Relaxed surfaces of Pd5GaP (P4/mmm)

Miller indices refer to the conventional cell with roughly a = 3.9 Å, c = 6.8 Å. A slab's termination, or an adsorbate's site, needn't be the most stable one. Unless it was free, the lattice is the bulk crystal's, which may come from another functional.

A (112) slab with H added as an adsorbate (4 Ga, 1 H, 4 P and 20 Pd atoms), relaxed in r2SCAN with the first 14 atoms held:
29
Lattice="5.5135 0 0 0 8.7503 0 0 0 21.0529" pbc="T T F"
Pd 1.387 2.912 5.959
Pd 4.127 2.912 5.959
P 2.757 0.921 6.076
Pd 0 5.253 6.139
Ga 2.757 5.276 6.199
Pd 1.405 7.689 6.265
Pd 4.108 7.689 6.265
Pd 1.375 1.122 8.018
Pd 4.138 1.122 8.018
Ga 0 3.534 8.194
P 0 7.924 8.158
Pd 2.757 3.509 8.26
Pd 1.38 5.938 8.409
Pd 4.133 5.938 8.409
Pd 1.379 8.15 10.153
Pd 4.13 8.148 10.152
Pd 5.511 1.826 10.315
Ga 2.756 1.794 10.398
P 2.756 6.167 10.389
Pd 1.378 4.201 10.525
Pd 4.124 4.199 10.531
Pd 1.356 6.387 12.274
Pd 4.159 6.389 12.275
Ga 5.51 0.086 12.357
Pd 2.755 0.112 12.477
P 5.512 4.393 12.459
Pd 1.387 2.464 12.67
Pd 4.138 2.457 12.678
H 2.754 1.555 13.578

A (112) slab with H added as an adsorbate (4 Ga, 1 H, 4 P and 20 Pd atoms), relaxed in r2SCAN with the first 14 atoms held:
29
Lattice="5.5135 0 0 0 8.7503 0 0 0 21.0529" pbc="T T F"
Pd 1.387 2.912 5.959
Pd 4.127 2.912 5.959
P 2.757 0.921 6.076
Pd 0 5.253 6.139
Ga 2.757 5.276 6.199
Pd 1.405 7.689 6.265
Pd 4.108 7.689 6.265
Pd 1.375 1.122 8.018
Pd 4.138 1.122 8.018
Ga 0 3.534 8.194
P 0 7.924 8.158
Pd 2.757 3.509 8.26
Pd 1.38 5.938 8.409
Pd 4.133 5.938 8.409
Pd 1.371 8.146 10.17
Pd 4.142 8.144 10.171
Ga 2.758 1.779 10.34
Pd 5.51 1.84 10.273
P 2.757 6.16 10.39
Pd 1.371 4.236 10.536
Pd 4.131 4.235 10.544
Ga 0.005 0.071 12.376
Pd 1.366 6.351 12.357
Pd 4.165 6.357 12.36
Pd 2.758 0.053 12.522
P 0.002 4.382 12.499
Pd 1.388 2.401 12.55
Pd 4.146 2.396 12.56
H 2.763 7.159 13.251

A (112) slab with S added as an adsorbate (4 Ga, 4 P, 20 Pd and 1 S atoms), relaxed in r2SCAN with the first 14 atoms held:
29
Lattice="5.5135 0 0 0 8.7503 0 0 0 21.0529" pbc="T T F"
Pd 1.387 2.912 5.959
Pd 4.127 2.912 5.959
P 2.757 0.921 6.076
Pd 0 5.253 6.139
Ga 2.757 5.276 6.199
Pd 1.405 7.689 6.265
Pd 4.108 7.689 6.265
Pd 1.375 1.122 8.018
Pd 4.138 1.122 8.018
Ga 0 3.534 8.194
P 0 7.924 8.158
Pd 2.757 3.509 8.26
Pd 1.38 5.938 8.409
Pd 4.133 5.938 8.409
Pd 1.374 8.129 10.17
Pd 4.127 8.138 10.165
Ga 2.763 1.717 10.334
Pd 0 1.802 10.374
Pd 4.317 4.254 10.407
P 2.767 6.149 10.354
Pd 1.594 4.065 10.696
Pd 1.351 6.32 12.293
Pd 4.098 6.316 12.309
P 5.496 4.42 12.417
Ga 0.052 8.487 12.371
Pd 2.66 0.17 12.496
Pd 3.671 2.797 12.57
Pd 0.867 2.358 12.931
S 4.471 1.043 13.933

A (112) slab with S added as an adsorbate (4 Ga, 4 P, 20 Pd and 1 S atoms), relaxed in r2SCAN with the first 14 atoms held:
29
Lattice="5.5135 0 0 0 8.7503 0 0 0 21.0529" pbc="T T F"
Pd 1.387 2.912 5.959
Pd 4.127 2.912 5.959
P 2.757 0.921 6.076
Pd 0 5.253 6.139
Ga 2.757 5.276 6.199
Pd 1.405 7.689 6.265
Pd 4.108 7.689 6.265
Pd 1.375 1.122 8.018
Pd 4.138 1.122 8.018
Ga 0 3.534 8.194
P 0 7.924 8.158
Pd 2.757 3.509 8.26
Pd 1.38 5.938 8.409
Pd 4.133 5.938 8.409
Pd 1.376 8.145 10.164
Pd 4.135 8.146 10.165
Ga 2.75 1.802 10.413
Pd 5.502 1.797 10.372
P 2.77 6.177 10.365
Pd 1.419 4.18 10.529
Pd 4.163 4.217 10.498
Pd 1.366 6.337 12.285
Pd 4.127 6.351 12.321
P 0.007 4.436 12.438
Ga 0.109 8.589 12.4
Pd 2.664 0.106 12.49
Pd 1.323 2.52 12.699
Pd 4.08 2.61 12.671
S 4.314 0.745 14.045

A (112) slab with S added as an adsorbate (4 Ga, 4 P, 20 Pd and 1 S atoms), relaxed in r2SCAN with the first 14 atoms held:
29
Lattice="5.5135 0 0 0 8.7503 0 0 0 21.0529" pbc="T T F"
Pd 1.387 2.912 5.959
Pd 4.127 2.912 5.959
P 2.757 0.921 6.076
Pd 0 5.253 6.139
Ga 2.757 5.276 6.199
Pd 1.405 7.689 6.265
Pd 4.108 7.689 6.265
Pd 1.375 1.122 8.018
Pd 4.138 1.122 8.018
Ga 0 3.534 8.194
P 0 7.924 8.158
Pd 2.757 3.509 8.26
Pd 1.38 5.938 8.409
Pd 4.133 5.938 8.409
Pd 4.147 8.106 10.189
Pd 1.362 8.178 10.178
Ga 2.776 1.77 10.334
Pd 5.465 1.844 10.295
P 2.723 6.188 10.406
Pd 1.301 4.239 10.466
Pd 4.037 4.223 10.591
Pd 1.329 6.331 12.29
Ga 0.284 0.292 12.428
P 0.016 4.339 12.445
Pd 4.132 6.256 12.418
Pd 2.776 0.045 12.493
Pd 1.534 2.515 12.538
Pd 4.245 2.416 12.698
S 4.42 8.05 13.946

A (112) slab (4 Ga, 4 P and 20 Pd atoms), relaxed in r2SCAN with the first 14 atoms held:
28
Lattice="5.5135 0 0 0 8.7503 0 0 0 21.0529" pbc="T T F"
Pd 1.387 2.912 5.959
Pd 4.127 2.912 5.959
P 2.757 0.921 6.076
Pd 0 5.253 6.139
Ga 2.757 5.276 6.199
Pd 1.405 7.689 6.265
Pd 4.108 7.689 6.265
Pd 1.375 1.122 8.018
Pd 4.138 1.122 8.018
Ga 0 3.534 8.194
P 0 7.924 8.158
Pd 2.757 3.509 8.26
Pd 1.38 5.938 8.409
Pd 4.133 5.938 8.409
Pd 1.375 8.146 10.146
Pd 4.134 8.15 10.144
Pd 0.004 1.827 10.291
Ga 2.747 1.802 10.357
P 2.758 6.16 10.397
Pd 1.383 4.214 10.536
Pd 4.135 4.213 10.534
Pd 1.352 6.391 12.289
Pd 4.166 6.392 12.287
Pd 2.759 0.074 12.42
Ga 5.51 0.062 12.353
P 0.001 4.402 12.479
Pd 1.372 2.413 12.589
Pd 4.144 2.413 12.592

A (112) slab (4 Ga, 4 P and 20 Pd atoms), relaxed in HSE06+D4 with the first 14 atoms held:
28
Lattice="5.5135 0 0 0 8.7503 0 0 0 21.0529" pbc="T T F"
Pd 1.387 2.912 5.959
Pd 4.127 2.912 5.959
P 2.757 0.921 6.076
Pd 0 5.253 6.139
Ga 2.757 5.276 6.199
Pd 1.405 7.689 6.265
Pd 4.108 7.689 6.265
Pd 1.375 1.122 8.018
Pd 4.138 1.122 8.018
Ga 0 3.534 8.194
P 0 7.924 8.158
Pd 2.757 3.509 8.26
Pd 1.38 5.938 8.409
Pd 4.133 5.938 8.409
Pd 1.382 8.139 10.093
Pd 4.132 8.139 10.093
Pd 0 1.814 10.277
Ga 2.757 1.804 10.308
P 2.757 6.15 10.343
Pd 1.381 4.207 10.486
Pd 4.132 4.207 10.486
Ga 0 0.054 12.249
Pd 1.351 6.376 12.207
Pd 4.163 6.376 12.207
Pd 2.757 0.093 12.34
P 0 4.413 12.377
Pd 1.371 2.454 12.548
Pd 4.143 2.454 12.548

A (112) slab with H added as an adsorbate (4 Ga, 1 H, 4 P and 20 Pd atoms), relaxed in HSE06+D4 with the first 14 atoms held:
29
Lattice="5.5135 0 0 0 8.7503 0 0 0 21.0529" pbc="T T F"
Pd 1.387 2.912 5.959
Pd 4.127 2.912 5.959
P 2.757 0.921 6.076
Pd 0 5.253 6.139
Ga 2.757 5.276 6.199
Pd 1.405 7.689 6.265
Pd 4.108 7.689 6.265
Pd 1.375 1.122 8.018
Pd 4.138 1.122 8.018
Ga 0 3.534 8.194
P 0 7.924 8.158
Pd 2.757 3.509 8.26
Pd 1.38 5.938 8.409
Pd 4.133 5.938 8.409
Pd 1.384 8.139 10.102
Pd 4.131 8.138 10.103
Pd 0 1.825 10.288
Ga 2.757 1.796 10.347
P 2.757 6.167 10.339
Pd 1.384 4.198 10.48
Pd 4.127 4.198 10.482
Pd 1.353 6.371 12.195
Pd 4.162 6.37 12.196
Ga 0.001 0.108 12.271
Pd 2.758 0.14 12.392
P 0.001 4.387 12.354
Pd 1.389 2.496 12.626
Pd 4.132 2.493 12.63
H 2.757 1.56 13.485

A (112) slab with S added as an adsorbate (4 Ga, 4 P, 20 Pd and 1 S atoms), relaxed in HSE06+D4 with the first 14 atoms held:
29
Lattice="5.5135 0 0 0 8.7503 0 0 0 21.0529" pbc="T T F"
Pd 1.387 2.912 5.959
Pd 4.127 2.912 5.959
P 2.757 0.921 6.076
Pd 0 5.253 6.139
Ga 2.757 5.276 6.199
Pd 1.405 7.689 6.265
Pd 4.108 7.689 6.265
Pd 1.375 1.122 8.018
Pd 4.138 1.122 8.018
Ga 0 3.534 8.194
P 0 7.924 8.158
Pd 2.757 3.509 8.26
Pd 1.38 5.938 8.409
Pd 4.133 5.938 8.409
Pd 1.378 8.125 10.125
Pd 4.123 8.125 10.112
Ga 2.754 1.729 10.305
P 2.768 6.15 10.311
Pd 5.508 1.792 10.357
Pd 4.304 4.242 10.363
Pd 1.586 4.074 10.629
Pd 1.35 6.305 12.22
Pd 4.107 6.286 12.236
P 5.508 4.411 12.312
Ga 0.063 8.475 12.286
Pd 2.697 0.179 12.424
Pd 3.711 2.817 12.532
Pd 0.893 2.393 12.877
S 4.516 1.043 13.826

A (112) slab with S added as an adsorbate (4 Ga, 4 P, 20 Pd and 1 S atoms), relaxed in HSE06+D4 with the first 14 atoms held:
29
Lattice="5.5135 0 0 0 8.7503 0 0 0 21.0529" pbc="T T F"
Pd 1.387 2.912 5.959
Pd 4.127 2.912 5.959
P 2.757 0.921 6.076
Pd 0 5.253 6.139
Ga 2.757 5.276 6.199
Pd 1.405 7.689 6.265
Pd 4.108 7.689 6.265
Pd 1.375 1.122 8.018
Pd 4.138 1.122 8.018
Ga 0 3.534 8.194
P 0 7.924 8.158
Pd 2.757 3.509 8.26
Pd 1.38 5.938 8.409
Pd 4.133 5.938 8.409
Pd 1.367 8.129 10.118
Pd 4.121 8.132 10.117
Ga 2.738 1.79 10.348
Pd 5.509 1.788 10.348
P 2.769 6.168 10.321
Pd 4.189 4.22 10.436
Pd 1.454 4.16 10.508
Pd 1.356 6.318 12.214
P 0.013 4.422 12.337
Pd 4.122 6.314 12.257
Ga 0.101 8.557 12.309
Pd 2.67 0.116 12.414
Pd 4.039 2.638 12.587
Pd 1.268 2.526 12.701
S 4.341 0.779 13.919
